Relaxed structures: P63/mcm Zr5Al3C(0001) on Fddd TiSi2(001)

1 cell of Zr5Al3C(0001) on 3 of TiSi2(001), with [2-1-10] along [010]; the film is strained by −0.3% and −0.9% in the plane and +0.8% along its normal. The learned potential PET-MAD placed the film on the substrate, for up to three pairs of terminations. DFT then relaxed up to 6 Å on each side of the interface, with the rest of the substrate held and the rest of the film rigid, and the same atoms of each slab alone.

The interface (15 Al, 5 C, 36 Si, 18 Ti and 25 Zr atoms), relaxed in r2SCAN+rVV10:
99
Lattice="7.1139 4.1312 0 -7.1555 4.1312 0 0 0 38.4" pbc="T T F"
Si -2.375 1.488 6.777
Si 2.381 1.488 6.777
Si -0.024 2.642 6.779
Ti -2.403 4.13 6.755
Ti 2.353 4.13 6.755
Ti 7.11 4.13 6.755
Si -0.018 5.619 6.777
Si -2.423 6.773 6.779
Si 2.333 6.773 6.779
Si 0.021 1.376 8.886
Si -2.422 2.752 8.885
Si 2.334 2.752 8.885
Ti -4.778 4.131 8.858
Ti -0.022 4.131 8.858
Ti 4.735 4.131 8.858
Si -2.378 5.507 8.886
Si 2.378 5.507 8.886
Si -0.065 6.883 8.885
Ti -1.2 2.065 10.993
Ti 3.556 2.065 10.993
Si -3.562 3.47 10.991
Si 1.195 3.47 10.991
Si 5.951 3.47 10.991
Si -5.997 4.792 10.991
Si -1.241 4.792 10.991
Si 3.515 4.792 10.991
Ti 1.157 6.197 10.993
Si -1.322 3.468 13.044
Ti 1.184 2.057 13.081
Si -3.58 4.766 13.06
Si 1.15 4.811 13.124
Si 5.932 4.81 13.121
Ti -1.256 6.211 13.126
Ti 3.489 6.201 13.14
Si 3.563 3.437 13.154
Si -5.946 3.461 13.166
Si -0.029 3.089 14.974
Si 4.611 5.171 15.115
Si -4.57 5.408 15.105
Si 0.045 5.628 15.183
Ti 0.03 0.131 15.342
Ti 2.325 4.098 15.345
Ti -2.368 4.158 15.303
Si -2.444 6.807 15.449
Si 2.332 6.888 15.468
Si -1.369 2.223 16.67
Si 1.297 2.19 16.715
Ti -0.005 4.285 17.37
Si -0.059 6.701 17.372
Si -2.505 5.585 17.609
Si 2.504 5.555 17.605
Ti -5.286 4.162 17.843
Ti 5.165 4.162 17.773
Si -0.046 2.074 18.605
Zr -2.555 3.06 18.826
Zr 2.517 3.002 18.857
C -0.008 7.508 19.03
Zr 1.568 6.242 20.329
Zr -1.591 6.255 20.318
Al -0.01 3.834 20.366
Al 4.203 4.687 20.536
Al -4.222 4.686 20.592
Zr 0.008 0.72 20.716
Zr -2.318 2.987 21.857
Zr 2.307 3.006 21.858
C -0.021 7.044 21.865
Zr -0.02 5.233 23.25
Al -2.916 5.432 23.203
Al 2.868 5.433 23.227
Zr -5.523 3.879 23.316
Zr 5.508 3.876 23.312
Al -0.001 2.139 23.361
Zr -2.384 2.963 24.705
Zr 2.374 2.963 24.718
C -0.025 7.092 24.712
Zr 0.021 0.678 26.131
Al -0.019 3.768 26.126
Al -4.265 4.618 26.127
Al 4.259 4.636 26.128
Zr -1.627 6.171 26.128
Zr 1.575 6.166 26.127
Zr -2.383 2.961 27.564
Zr 2.374 2.962 27.552
C -0.026 7.094 27.558
Zr -5.54 3.886 28.929
Zr 5.527 3.888 28.928
Zr -0.017 5.242 28.925
Al 0 2.209 29.069
Al -2.935 5.406 29.074
Al 2.898 5.398 29.067
C -0.021 7.096 30.45
Zr -2.383 2.957 30.576
Zr 2.379 2.966 30.581
Zr 0.016 0.738 31.614
Zr -1.656 6.147 31.617
Zr 1.625 6.149 31.612
Al -0.008 3.802 31.749
Al -4.293 4.614 31.75
Al 4.285 4.609 31.768

The strained slab of P63/mcm Zr5Al3C(0001) alone (15 Al, 5 C and 25 Zr atoms), relaxed in r2SCAN+rVV10:
45
Lattice="7.1139 4.1312 0 -7.1555 4.1312 0 0 0 25.92" pbc="T T F"
Zr -2.41 2.942 6.633
Zr 2.353 2.973 6.629
C -0.043 7.115 7.739
Al -0.029 3.78 7.909
Al -4.301 4.615 7.934
Al 4.222 4.617 7.994
Zr -0.021 0.907 8.173
Zr -1.806 6.058 8.167
Zr 1.718 6.057 8.16
C -0.048 7.098 9.276
Zr 2.346 2.934 9.357
Zr -2.402 2.968 9.354
Zr -5.554 3.874 10.828
Zr 5.497 3.873 10.833
Zr -0.039 5.21 10.826
Al 2.832 5.405 10.834
Al -0.023 2.134 10.869
Al -2.907 5.413 10.856
Zr -2.403 2.945 12.208
Zr 2.354 2.945 12.22
C -0.045 7.074 12.215
Zr 0.001 0.66 13.634
Al -0.038 3.75 13.628
Al -4.285 4.6 13.63
Al 4.239 4.618 13.631
Zr 1.556 6.148 13.63
Zr -1.647 6.153 13.631
Zr -2.402 2.943 15.066
Zr 2.354 2.944 15.055
C -0.046 7.076 15.06
Zr -5.559 3.868 16.431
Zr 5.508 3.87 16.43
Zr -0.036 5.224 16.428
Al -0.019 2.191 16.572
Al -2.954 5.388 16.577
Al 2.878 5.38 16.57
C -0.04 7.078 17.952
Zr -2.403 2.939 18.078
Zr 2.359 2.948 18.084
Zr -0.004 0.719 19.116
Zr -1.675 6.129 19.119
Zr 1.606 6.131 19.115
Al -0.027 3.784 19.252
Al -4.312 4.596 19.253
Al 4.265 4.591 19.271

The interface (15 Al, 5 C, 36 Si, 18 Ti and 25 Zr atoms), relaxed in r2SCAN+rVV10:
99
Lattice="7.1139 4.1312 0 -7.1555 4.1312 0 0 0 38.4" pbc="T T F"
Si -2.375 1.488 6.539
Si 2.381 1.488 6.539
Si -0.024 2.642 6.541
Ti -2.403 4.13 6.517
Ti 2.353 4.13 6.517
Ti 7.11 4.13 6.517
Si -0.018 5.619 6.539
Si -2.423 6.773 6.541
Si 2.333 6.773 6.541
Si 0.021 1.376 8.648
Si -2.422 2.752 8.647
Si 2.334 2.752 8.647
Ti -4.778 4.131 8.62
Ti -0.022 4.131 8.62
Ti 4.735 4.131 8.62
Si -2.378 5.507 8.648
Si 2.378 5.507 8.648
Si -0.065 6.883 8.647
Ti -1.2 2.065 10.755
Ti 3.556 2.065 10.755
Si -3.562 3.47 10.753
Si 1.195 3.47 10.753
Si 5.951 3.47 10.753
Si -5.997 4.792 10.753
Si -1.241 4.792 10.753
Si 3.515 4.792 10.753
Ti 1.157 6.197 10.755
Si -3.635 4.806 12.847
Ti 1.158 2.078 12.861
Si -5.95 3.448 12.853
Si -1.172 3.454 12.88
Si 3.577 3.458 12.893
Si 1.132 4.795 12.875
Si 5.889 4.797 12.867
Ti -1.233 6.191 12.899
Ti 3.54 6.186 12.87
Si 2.402 1.438 14.946
Ti 0.011 0.015 14.97
Ti -2.429 4.141 14.957
Ti 2.363 4.165 15.036
Si 4.779 5.467 15.047
Si 2.308 6.856 14.961
Si -0.065 2.754 15.073
Si 4.737 2.765 15.119
Si -0.016 5.451 15.071
Si -2.367 2.734 16.994
Ti -4.803 4.106 16.992
Si -0.109 6.833 17.031
Si 0.144 1.333 17.136
Si 2.364 2.77 17.069
Si -2.572 5.377 17.187
Si 2.39 5.681 17.271
Ti -0.027 4.088 17.41
Ti 4.765 4.097 17.414
Zr 2.491 1.581 19.445
Al 2.448 4.473 19.425
Al -0.48 1.343 19.489
Zr -3.074 2.806 19.511
Al -1.718 5.505 19.456
Zr 0.845 6.92 19.499
C -4.681 3.809 20.729
Zr 0.04 3.815 20.706
Zr 4.843 3.808 20.713
Al 2.45 2.983 22.11
Zr 0.852 0.588 22.201
Al -1.805 2.122 22.163
Zr -3.068 4.724 22.202
Zr 2.435 6.03 22.212
Al -0.439 6.255 22.171
C -4.683 3.784 23.591
Zr 0.097 3.776 23.581
Zr 4.801 3.783 23.59
Al -0.398 1.323 25.016
Zr 2.478 1.496 25.019
Zr -3.082 2.853 25.016
Al 2.439 4.585 25.014
Al -1.808 5.436 25.015
Zr 0.83 6.989 25.016
C -4.686 3.78 26.433
Zr 0.075 3.779 26.437
Zr 4.828 3.78 26.426
Zr 0.857 0.581 27.824
Al -1.8 2.107 27.81
Al 2.451 2.979 27.809
Zr -3.073 4.712 27.828
Zr 2.44 6.043 27.823
Al -0.438 6.247 27.804
Zr 4.83 3.769 29.249
Zr 0.065 3.791 29.251
C -4.676 3.781 29.402
Zr 2.457 1.713 30.528
Zr -2.898 2.744 30.528
Zr 0.667 6.888 30.534
Al -0.405 1.309 30.588
Al 2.446 4.588 30.606
Al -1.823 5.443 30.631
C -4.666 3.788 30.942
Zr 0.072 3.761 31.99
Zr 4.826 3.797 31.993

The strained slab of P63/mcm Zr5Al3C(0001) alone (15 Al, 5 C and 25 Zr atoms), relaxed in r2SCAN+rVV10:
45
Lattice="7.1139 4.1312 0 -7.1555 4.1312 0 0 0 25.92" pbc="T T F"
Al -0.417 1.276 6.595
Al 2.421 4.577 6.664
Al -1.83 5.429 6.702
Zr 2.447 1.548 6.832
Zr -3.063 2.818 6.836
Zr 0.781 6.949 6.824
Zr 0.047 3.715 7.878
Zr 4.814 3.787 7.879
C -4.706 3.767 7.954
Al -1.822 2.087 9.42
Al 2.432 2.984 9.392
Al -0.483 6.211 9.369
Zr 0.822 0.574 9.491
Zr -3.098 4.704 9.504
Zr 2.409 6.026 9.503
C -4.716 3.771 10.838
Zr 0.047 3.771 10.845
Zr 4.802 3.753 10.858
Al -0.427 1.303 12.292
Zr 2.449 1.476 12.295
Zr -3.11 2.833 12.292
Al 2.41 4.566 12.29
Al -1.837 5.416 12.291
Zr 0.801 6.969 12.292
C -4.714 3.76 13.709
Zr 0.046 3.759 13.713
Zr 4.8 3.76 13.702
Zr 0.828 0.561 15.1
Al -1.828 2.087 15.086
Al 2.422 2.959 15.085
Zr -3.101 4.692 15.104
Zr 2.411 6.023 15.099
Al -0.466 6.227 15.08
Zr 4.801 3.749 16.525
Zr 0.037 3.771 16.527
C -4.705 3.761 16.678
Zr 2.428 1.693 17.804
Zr -2.927 2.724 17.804
Zr 0.638 6.868 17.81
Al -0.433 1.289 17.864
Al 2.418 4.568 17.882
Al -1.852 5.424 17.907
C -4.694 3.769 18.218
Zr 0.043 3.741 19.266
Zr 4.798 3.777 19.269
